Relaxed point defects in In6MoO12 (R-3)

Each is one defect in a periodic cell, named by the atoms that it adds and removes. Nearby atoms may have rearranged, and its site needn't be the most stable one. Unless it was free, the lattice is the bulk crystal's, which may come from another functional.

Zn in place of one In atom (In23Mo4O48Zn, charge -1), loosely relaxed in r2SCAN:
76
Lattice="-4.754 -8.2342 0 4.754 -8.2342 0 0 -5.4895 11.9346" pbc="T T T"
Mo -4.74 -8.237 0.007
In 0.86 -13.034 0.195
In -2.209 -10.696 0.189
In 1.361 -9.201 0.208
O -1.143 -12.612 0.55
O -0.849 -9.174 0.55
O 1.981 -11.147 0.564
O 0.919 -15.17 1.08
O -4.083 -9.698 1.057
O 3.152 -8.089 1.067
O -0.888 -6.819 1.893
O 1.574 -5.629 1.877
O -0.693 -4.032 1.932
O 0.824 -12.785 2.429
O -1.98 -10.789 2.42
O 1.132 -9.336 2.448
In -1.426 -12.762 2.783
In 2.197 -11.272 2.817
In -0.865 -8.935 2.84
Mo -0.031 -5.524 2.956
In -3.883 -10.303 3.198
In 2.556 -7.961 3.196
In 1.24 -14.676 3.253
O 3.631 -9.879 3.514
O -2.785 -8.37 3.539
O -0.915 -14.621 3.582
O 0.689 -6.902 4.033
O -1.61 -5.373 4.029
O 0.986 -4.168 3.992
O -0.868 -12.033 4.778
O 1.666 -11.187 4.934
O -0.586 -9.332 4.989
O -3.874 -10.057 5.434
O 2.757 -8.119 5.394
O 1.033 -14.812 5.468
Zn -0.914 -14.673 5.762
In 3.377 -10.047 5.775
In -2.554 -8.472 5.785
Mo -0.024 -11.01 5.988
In -3.409 -12.016 6.119
In 0.835 -7.605 6.127
In 2.474 -13.415 6.154
O -2.64 -13.917 6.456
O 3.915 -11.957 6.52
O -1.155 -7.052 6.527
O -1.575 -10.848 7.037
O 1 -9.645 7.024
O 0.682 -12.368 7.074
O -0.873 -17.797 7.875
O 1.663 -16.685 7.939
O -0.623 -15.069 7.88
O 2.76 -13.543 8.427
O -3.601 -12.109 8.363
O 0.857 -7.27 8.39
In -2.514 -13.989 8.67
In 3.922 -11.652 8.766
In -1.346 -7.253 8.755
Mo -0.015 -16.456 8.923
In -2.259 -10.658 9.139
In 1.337 -9.198 9.127
In 0.879 -13.022 9.168
O -1.131 -12.625 9.481
O 2.011 -11.125 9.513
O -0.844 -9.177 9.51
O 0.64 -18.012 10.015
O -1.594 -16.345 10.008
O 0.936 -15.185 10.024
O -3.159 -13.877 10.856
O 4.078 -12.282 10.881
O -0.94 -6.809 10.889
O 0.857 -12.785 11.376
O -1.979 -10.828 11.39
O 1.131 -9.328 11.382
In -1.351 -12.775 11.709
In 2.216 -11.25 11.729
In -0.867 -8.919 11.747

Zn in place of one In atom (In23Mo4O48Zn, charge +1), loosely relaxed in r2SCAN:
76
Lattice="-4.754 -8.2342 0 4.754 -8.2342 0 0 -5.4895 11.9346" pbc="T T T"
In 0.878 -13.043 0.212
In -2.256 -10.62 0.205
In 1.286 -9.171 0.223
O -1.145 -12.565 0.528
O 2.011 -11.11 0.496
O -0.891 -9.153 0.579
O 1.026 -15.122 0.944
O -4.124 -9.632 1.119
O 3.158 -8.022 1.061
O -0.733 -4.117 1.885
O -1.056 -6.822 1.985
O 1.577 -5.59 1.963
O 0.873 -12.754 2.383
O 1.135 -9.309 2.413
O -2.02 -10.789 2.484
In -1.291 -12.741 2.74
In 2.224 -11.218 2.713
In -0.867 -8.879 2.865
In 1.458 -14.71 2.973
Mo -0.018 -5.47 3.018
In -3.889 -10.219 3.244
In 2.585 -7.941 3.168
O -0.723 -14.654 3.529
O 3.612 -9.881 3.521
O -2.81 -8.341 3.733
O 0.658 -6.938 4.004
O -1.742 -5.439 4.122
O 0.744 -4.193 4.112
O -0.91 -12.215 4.833
O 1.584 -11.161 4.808
O -0.559 -9.411 4.947
O 2.739 -8.061 5.339
Zn -1.099 -14.483 5.514
O -3.951 -10.091 5.455
In 3.343 -9.994 5.783
Mo 0.066 -11.06 5.882
In -2.456 -8.745 5.92
In 0.811 -7.62 6.101
In 2.5 -13.502 6.209
In -3.431 -11.997 6.21
O 0.684 -14.96 6.309
O -2.671 -13.914 6.537
O 3.835 -11.92 6.549
O -1.226 -7.141 6.493
O -1.618 -10.789 6.929
O 1.069 -9.649 6.956
O 0.744 -12.285 7.069
O 0.059 -14.913 7.659
O -0.872 -17.699 7.861
O 1.758 -16.878 8.055
O 0.782 -7.269 8.32
O 2.758 -13.597 8.44
O -3.625 -12.059 8.429
In 3.864 -11.709 8.744
In -1.339 -7.309 8.736
In -2.592 -14.033 8.757
Mo 0.093 -16.571 9.016
In -2.091 -10.73 9.042
In 1.398 -9.181 9.048
In 0.861 -13.063 9.169
O -1.15 -12.696 9.464
O 2.006 -11.127 9.509
O -0.755 -9.208 9.495
O -1.632 -16.029 9.71
O 0.891 -15.182 10.048
O 0.51 -17.93 10.107
O -3.177 -13.943 10.879
O 4.07 -12.275 10.877
O -0.923 -6.811 10.855
O -2.001 -10.795 11.274
O 1.187 -9.257 11.344
O 0.815 -12.743 11.403
In 2.198 -11.223 11.736
In -0.85 -8.967 11.697
In -1.444 -12.742 11.763
Mo 4.699 -13.76 11.884

Zn in place of one In atom (In23Mo4O48Zn, charge +3, atomic moments summing to 1.8 μB), loosely relaxed in r2SCAN:
76
Lattice="-4.754 -8.2342 0 4.754 -8.2342 0 0 -5.4895 11.9346" pbc="T T T"
In 0.881 -13.064 0.245
In 1.273 -9.205 0.185
In -2.305 -10.593 0.274
O -1.155 -12.565 0.547
O 2.012 -11.13 0.479
O -0.876 -9.168 0.565
O 1.009 -15.136 0.959
O -4.156 -9.667 1.15
O 3.167 -8.05 1.091
O -0.695 -4.105 1.906
O -1.071 -6.801 1.98
O 1.601 -5.654 2.005
O 0.878 -12.769 2.401
O 1.125 -9.337 2.39
O -2.028 -10.785 2.533
In -1.291 -12.731 2.712
In 2.221 -11.209 2.685
In -0.855 -8.856 2.856
In 1.499 -14.726 2.972
Mo -0.016 -5.455 3.025
In 2.517 -7.922 3.144
In -3.912 -10.172 3.251
O -0.714 -14.684 3.53
O 3.561 -9.869 3.592
O -2.769 -8.34 3.757
O 0.606 -7.03 4.01
O -1.72 -5.434 4.123
O 0.769 -4.266 4.167
O 1.551 -11.28 4.784
O -0.97 -12.369 4.89
O -0.539 -9.519 4.943
Zn -1.219 -14.334 5.391
O -3.943 -10.097 5.436
O 2.786 -7.934 5.363
Mo 0.071 -11.11 5.826
In 3.353 -9.942 5.794
In -2.42 -8.806 5.93
In 0.792 -7.56 6.115
In 2.581 -13.446 6.186
In -3.433 -11.973 6.246
O 0.654 -14.914 6.285
O -1.277 -7.151 6.48
O -2.676 -13.91 6.591
O 3.857 -11.864 6.566
O -1.593 -10.754 6.928
O 1.237 -9.608 6.856
O 0.739 -12.221 7.103
O 0.11 -14.842 7.545
O -0.794 -17.675 7.809
O 1.736 -16.871 8.066
O 0.728 -7.252 8.304
O 2.75 -13.571 8.394
O -3.609 -12.055 8.449
In -2.643 -14.039 8.845
In 3.881 -11.725 8.762
In -1.392 -7.297 8.755
In -2.034 -10.77 9.044
In 1.388 -9.152 9.029
Mo 0.084 -16.65 9.051
In 0.894 -12.995 9.202
O -1.136 -12.725 9.468
O 2.04 -11.076 9.502
O -0.739 -9.214 9.47
O -1.617 -15.974 9.586
O 0.922 -15.17 9.923
O 0.397 -17.978 10.161
O -3.168 -13.999 10.94
O 4.061 -12.309 10.881
O -0.943 -6.817 10.86
O -2.006 -10.799 11.264
O 1.199 -9.24 11.332
O 0.847 -12.755 11.397
In 2.188 -11.195 11.741
In -0.843 -8.971 11.681
In -1.451 -12.752 11.77
Mo 4.659 -13.763 11.91

Zn in place of one In atom (In23Mo4O48Zn, atomic moments summing to 0.9 μB), loosely relaxed in r2SCAN:
76
Lattice="-4.754 -8.2342 0 4.754 -8.2342 0 0 -5.4895 11.9346" pbc="T T T"
Mo -4.724 -8.224 0.016
In 0.858 -13.065 0.218
In -2.192 -10.703 0.155
In 1.393 -9.192 0.202
O -1.131 -12.6 0.537
O -0.85 -9.177 0.541
O 1.96 -11.164 0.551
O -4.096 -9.691 1.039
O 0.908 -15.176 1.123
O 3.145 -8.015 1.084
O -0.873 -6.815 1.905
O 1.605 -5.603 1.917
O -0.701 -4.035 1.925
O -2.002 -10.795 2.401
O 1.142 -9.33 2.432
O 0.807 -12.79 2.455
In -1.401 -12.747 2.795
In 2.197 -11.267 2.787
In -0.864 -8.944 2.811
Mo -0.019 -5.512 2.978
In -3.894 -10.303 3.184
In 2.553 -7.954 3.204
In 1.267 -14.684 3.27
O 3.623 -9.879 3.51
O -2.784 -8.387 3.543
O -0.909 -14.602 3.705
O 0.702 -6.876 4.049
O -1.649 -5.389 4.039
O 0.902 -4.156 4.027
O -0.967 -11.994 4.807
O 1.621 -11.156 4.909
O -0.542 -9.309 4.954
O -3.882 -10.06 5.427
O 2.754 -8.143 5.41
O 1.026 -14.868 5.501
Zn -0.886 -14.715 5.838
In 3.42 -10.056 5.763
In -2.485 -8.558 5.774
Mo 0.015 -11.006 5.966
In -3.351 -12.002 6.129
In 0.826 -7.624 6.119
In 2.498 -13.454 6.165
O -2.619 -13.941 6.451
O 3.911 -11.962 6.517
O -1.166 -7.076 6.523
O 0.669 -12.38 7.046
O -1.613 -10.767 7.014
O 0.948 -9.656 7.046
O -0.625 -15.02 7.826
O -0.889 -17.799 7.892
O 1.616 -16.607 7.895
O 2.744 -13.562 8.417
O -3.592 -12.128 8.369
O 0.825 -7.269 8.368
In -2.481 -14.062 8.697
In 3.908 -11.699 8.75
In -1.321 -7.243 8.768
Mo 0.06 -16.514 8.931
In -2.185 -10.735 9.128
In 1.35 -9.196 9.129
In 0.872 -13.022 9.159
O -1.131 -12.646 9.495
O 2.008 -11.137 9.503
O -0.873 -9.167 9.517
O -1.656 -16.236 9.923
O 0.664 -17.934 10.016
O 0.868 -15.168 10.013
O 3.737 -15.009 10.919
O -3.194 -13.846 10.855
O 4.116 -12.224 10.887
O 0.863 -12.784 11.375
O -2.005 -10.843 11.376
O 1.133 -9.333 11.375
In -1.326 -12.769 11.728
In 2.233 -11.268 11.742
In -0.873 -8.923 11.745

Zn in place of one In atom (In23Mo4O48Zn, charge +2, atomic moments summing to 0.9 μB), loosely relaxed in r2SCAN:
76
Lattice="-4.754 -8.2342 0 4.754 -8.2342 0 0 -5.4895 11.9346" pbc="T T T"
In 1.283 -9.191 0.192
In 0.88 -13.068 0.252
In -2.295 -10.604 0.269
O 2.004 -11.12 0.474
O -1.158 -12.574 0.551
O -0.869 -9.177 0.554
O 0.998 -15.139 0.966
O -4.134 -9.657 1.137
O 3.166 -8.039 1.089
O -0.709 -4.107 1.896
O -1.081 -6.812 1.98
O 1.575 -5.641 1.969
O 0.887 -12.748 2.395
O 1.139 -9.312 2.395
O -2.015 -10.785 2.515
In -1.279 -12.73 2.731
In 2.232 -11.207 2.697
In -0.85 -8.852 2.867
In 1.476 -14.716 2.988
Mo 0.004 -5.462 3.011
In 2.558 -7.93 3.178
In -3.891 -10.188 3.253
O -0.725 -14.645 3.51
O 3.602 -9.875 3.544
O -2.781 -8.341 3.752
O 0.595 -6.987 4.015
O -1.743 -5.41 4.116
O 0.777 -4.249 4.14
O 1.599 -11.192 4.805
O -0.92 -12.284 4.876
O -0.54 -9.488 4.93
O 2.753 -8.002 5.339
Zn -1.186 -14.362 5.441
O -3.934 -10.107 5.441
In 3.344 -9.952 5.776
Mo 0.096 -11.084 5.854
In -2.399 -8.825 5.93
In 0.81 -7.588 6.124
In 2.588 -13.453 6.178
In -3.428 -11.981 6.247
O 0.665 -14.986 6.269
O -1.273 -7.156 6.484
O -2.707 -13.909 6.594
O 3.859 -11.863 6.574
O -1.59 -10.762 6.937
O 1.128 -9.632 6.931
O 0.761 -12.3 7.061
O 0.1 -14.879 7.507
O -0.813 -17.67 7.813
O 1.727 -16.888 8.074
O 0.71 -7.253 8.331
O 2.759 -13.578 8.398
O -3.614 -12.036 8.465
In -2.653 -14.033 8.825
In 3.878 -11.729 8.767
In -1.399 -7.304 8.76
Mo 0.076 -16.655 9.05
In -2.037 -10.769 9.047
In 1.362 -9.16 9.031
In 0.891 -12.998 9.179
O -1.131 -12.723 9.453
O 2.037 -11.082 9.507
O -0.761 -9.213 9.5
O -1.616 -15.963 9.585
O 0.926 -15.167 9.909
O 0.382 -17.974 10.171
O -3.17 -13.965 10.925
O 4.061 -12.302 10.883
O -0.949 -6.815 10.87
O -2.012 -10.809 11.272
O 1.196 -9.241 11.337
O 0.842 -12.755 11.387
In 2.191 -11.201 11.731
In -0.849 -8.974 11.693
In -1.453 -12.759 11.77
Mo 4.663 -13.761 11.917

One interstitial Zn atom (In24Mo4O48Zn, charge +2), loosely relaxed in r2SCAN:
77
Lattice="-4.754 -8.2342 0 4.754 -8.2342 0 0 -5.4895 11.9346" pbc="T T T"
Mo 0 -16.469 0.016
In 0.859 -13.027 0.207
In -2.207 -10.7 0.203
In 1.347 -9.209 0.203
O -1.142 -12.621 0.577
O 1.995 -11.144 0.581
O -0.854 -9.17 0.577
O 0.938 -15.171 1.062
O -4.104 -9.704 1.056
O 3.152 -8.062 1.056
O -0.942 -6.793 1.859
O 1.604 -5.663 1.868
O -0.653 -4.017 1.876
O 0.827 -12.777 2.461
O -1.97 -10.797 2.457
O 1.143 -9.366 2.462
Mo 0.001 -5.495 2.705
In -1.358 -12.728 2.833
In 2.192 -11.279 2.838
In -0.838 -8.934 2.828
In 1.324 -14.681 3.186
In -3.869 -10.279 3.185
In 2.543 -7.98 3.184
O 3.628 -9.921 3.549
O -0.905 -14.645 3.557
O -2.724 -8.363 3.551
O 0.637 -6.959 4.013
O -1.594 -5.313 4.014
O 0.961 -4.198 4.014
O -1.046 -12.231 5.002
O 1.624 -11.267 5.012
O -0.557 -9.444 5.003
O 1.065 -14.784 5.411
O -3.825 -9.996 5.41
O 2.764 -8.152 5.411
Zn -0.003 -5.487 5.371
In -0.965 -14.465 5.773
In 3.5 -10.073 5.769
In -2.539 -8.393 5.771
Mo -0.006 -10.974 6.066
In 2.258 -13.275 6.175
In -3.128 -11.783 6.18
In 0.868 -7.866 6.183
O -2.934 -13.893 6.419
O 3.998 -12.063 6.417
O -1.056 -6.98 6.416
O 0.468 -12.481 7.12
O -1.532 -10.641 7.128
O 1.061 -9.821 7.125
O -0.787 -17.873 7.851
O 1.615 -16.455 7.855
O -0.821 -15.083 7.857
O 2.724 -13.517 8.342
O -3.559 -12.069 8.348
O 0.837 -7.352 8.35
In -2.583 -14.025 8.732
In 3.933 -11.693 8.73
In -1.352 -7.218 8.731
Mo -0.003 -16.47 8.941
In 0.865 -13.023 9.224
In -2.208 -10.705 9.232
In 1.335 -9.209 9.232
O -1.157 -12.641 9.496
O 2.023 -11.148 9.498
O -0.866 -9.144 9.504
O 0.721 -17.885 10.004
O -1.587 -16.391 10.003
O 0.864 -15.137 10
O -3.167 -13.944 10.854
O 4.157 -12.243 10.852
O -0.982 -6.75 10.853
O 0.857 -12.771 11.414
O -1.978 -10.825 11.423
O 1.122 -9.349 11.423
In -1.389 -12.81 11.674
In 2.283 -11.274 11.68
In -0.887 -8.861 11.685
